Relaxed structures: amorphous Zn68In32 oxide

A learned potential made each cell by melting and quenching, and DFT then relaxed it at 0 K.

A cell of the glass, with its volume free (In14O52Zn31), relaxed in r2SCAN+rVV10:
97
Lattice="10.6946 0 0 0 10.6946 0 0 0 10.6946" pbc="T T T"
Zn 0.028 6.899 0.011
O 5 4.022 0.276
O 7.495 3 0.423
O 8.88 0.36 0.458
Zn 7.665 7.446 0.801
O 5.779 7.748 0.829
Zn 4.56 0.362 1.25
Zn 10.617 4.368 1.335
O 7.882 5.577 1.441
Zn 9.955 9.749 1.371
O 3.377 9.498 1.542
O 10.148 2.542 1.643
Zn 6.402 4.38 1.709
Zn 3.789 3.771 1.759
O 0.018 6.254 1.772
In 8.075 1.724 1.885
O 1.903 4.156 1.85
In 1.499 1.974 2.026
O 8.69 8.453 2.202
O 6.188 0.327 2.326
O 3.647 1.865 2.325
In 4.599 7.338 2.481
O 0.721 10.627 2.487
O 4.673 5.232 2.796
Zn 9.105 6.498 2.809
Zn 1.56 5.773 2.894
O 6.695 3.009 3.187
In 2.304 9.504 3.335
O 2.651 7.34 3.403
In 7.334 9.567 3.379
O 8.631 0.633 3.557
In 5.222 1.496 3.814
O 5.786 8.244 3.88
Zn 10.533 0.743 4.111
O 0.976 2.357 4.086
O 8.157 6.002 4.351
Zn 7.09 4.322 4.545
O 0.339 5.677 4.516
O 3.454 0.06 4.644
Zn 4.139 4.756 4.639
Zn 2.568 1.774 5.034
O 1.139 9.226 5.065
Zn 8.257 1.647 5.246
O 4.263 2.797 5.163
Zn 6.728 7.177 5.201
O 8.012 8.937 5.317
Zn 0.839 3.866 5.443
O 6.408 0.818 5.544
O 5.718 5.424 5.509
In 1.685 7.024 5.493
Zn 9.932 9.222 5.676
O 2.594 5.027 5.812
O 9.798 0.51 5.945
O 8.141 3.407 5.913
In 9.359 5.873 6.04
O 10.515 7.551 6.64
O 3.138 7.948 6.618
In 2.734 9.967 6.57
O 1.683 2.296 6.704
Zn 5.239 1.865 6.759
In 7.214 10.078 6.885
O 7.597 6.624 7.035
Zn 3.045 3.688 7.147
O 10.442 4.45 7.086
Zn 0.299 1.112 7.396
In 6.068 5.22 7.53
O 3.843 0.719 7.617
Zn 8.882 3.318 7.73
O 4.908 3.425 7.934
O 1.256 10.175 8.112
O 8.859 9.492 8.181
O 6.142 8.867 8.31
O 6.767 0.945 8.386
Zn 2.958 7.314 8.4
Zn 7.819 7.794 8.539
In 0.017 8.529 8.502
O 9.671 1.793 8.629
O 7.419 4.195 8.75
Zn 0.739 4.809 8.719
O 4.617 6.246 8.773
Zn 5.014 10.419 8.882
O 2.378 3.764 9.042
O 1.215 6.732 9.084
Zn 2.896 1.824 9.177
Zn 8.441 0.371 9.326
O 3.565 8.965 9.393
In 6.097 2.626 9.656
Zn 3.858 4.74 9.673
Zn 5.168 7.866 9.77
O 8.841 7.023 9.951
O 10.231 4.265 10.123
O 4.577 1.143 10.191
Zn 8.365 4.833 10.347
Zn 10.324 2.144 10.392
In 2.125 9.925 10.513
O 1.582 1.277 10.605
O 0.341 8.886 10.634

A cell of the glass, with its volume free (In14O51Zn30), relaxed in r2SCAN+rVV10:
95
Lattice="10.7196 0 0 0 10.7196 0 0 0 10.7196" pbc="T T T"
Zn 10.335 8.681 0.085
O 7.522 10.203 0.631
Zn 2.639 9.796 0.788
Zn 2.179 2.82 0.95
Zn 4.941 6.393 0.95
O 5.486 4.473 1.031
O 8.978 5.611 0.973
O 0.517 3.706 1.27
O 8.382 2.841 1.394
O 6.74 7.186 1.461
O 10.38 0.736 1.579
Zn 4.647 1.142 1.625
Zn 7.944 0.998 1.693
O 9.75 8.421 1.954
O 4.017 10.024 2.042
Zn 6.694 3.436 2.131
In 7.608 8.954 2.264
O 3.326 2.396 2.452
In 9.953 6.402 2.524
In 10.153 2.573 2.59
O 6.162 1.592 2.763
O 4.313 6.796 2.803
Zn 10.427 10.049 2.99
O 8.472 10.65 3.344
In 6.415 6.28 3.393
Zn 2.617 6.308 3.505
Zn 2.401 1.171 3.708
O 0.782 5.797 3.69
In 4.329 8.787 3.727
Zn 4.238 3.56 3.755
O 6.099 4.281 3.895
O 1.441 10.257 3.874
O 6.483 8.314 3.99
O 0.969 2.44 4.072
O 8.48 6.328 4.109
O 9.098 3.272 4.27
Zn 5.431 0.953 4.427
Zn 1.507 4.189 4.667
O 2.695 7.82 4.808
O 3.279 4.899 4.923
Zn 7.246 3.141 5.032
O 9.809 9.002 5.037
O 3.875 2.098 5.169
O 4.575 10.147 5.257
In 8.426 10.68 5.42
Zn 10.446 2.344 5.528
In 9.367 5.022 5.545
In 1.073 8.971 5.537
Zn 8.292 7.818 5.569
O 6.859 1.372 5.68
O 0.365 4.106 6.286
Zn 3.286 0.516 6.408
In 3.028 6.649 6.542
O 9.687 1.106 6.672
Zn 3.743 3.46 6.659
O 8.009 3.824 6.692
O 7.521 9.269 6.669
O 8.847 6.494 6.949
Zn 5.495 9.362 7.03
O 4.76 7.555 7.077
O 1.781 10.165 7.11
O 1.151 7.539 7.294
Zn 6.113 1.469 7.474
O 2.217 2.08 7.519
O 2.913 4.969 7.695
Zn 0.528 0.787 7.834
O 4.57 0.289 7.898
Zn 7.672 5.225 7.972
Zn 8.703 2.303 8.126
O 5.099 3.055 8.086
In 1.166 3.786 8.272
Zn 10.294 6.77 8.271
O 7.534 0.82 8.66
Zn 1.462 8.966 8.67
In 8.286 9.541 8.689
Zn 5.28 7.388 8.943
O 6.235 9.055 9.098
In 3.561 1.689 9.191
O 10.516 2.317 9.165
O 0.09 5.226 9.25
O 10.361 10.15 9.156
O 6.481 5.867 9.311
O 8.02 3.702 9.361
Zn 3.188 5.336 9.639
O 9.094 7.777 9.575
In 6.006 3.715 9.896
Zn 6.161 0.028 10.029
O 2.732 3.555 9.971
O 3.877 6.919 10.21
Zn 0.233 0.851 10.491
O 1.522 8.659 10.55
O 5.235 1.649 10.553
In 9.69 3.997 10.587
Zn 7.789 6.662 10.581
O 2.256 0.878 10.682
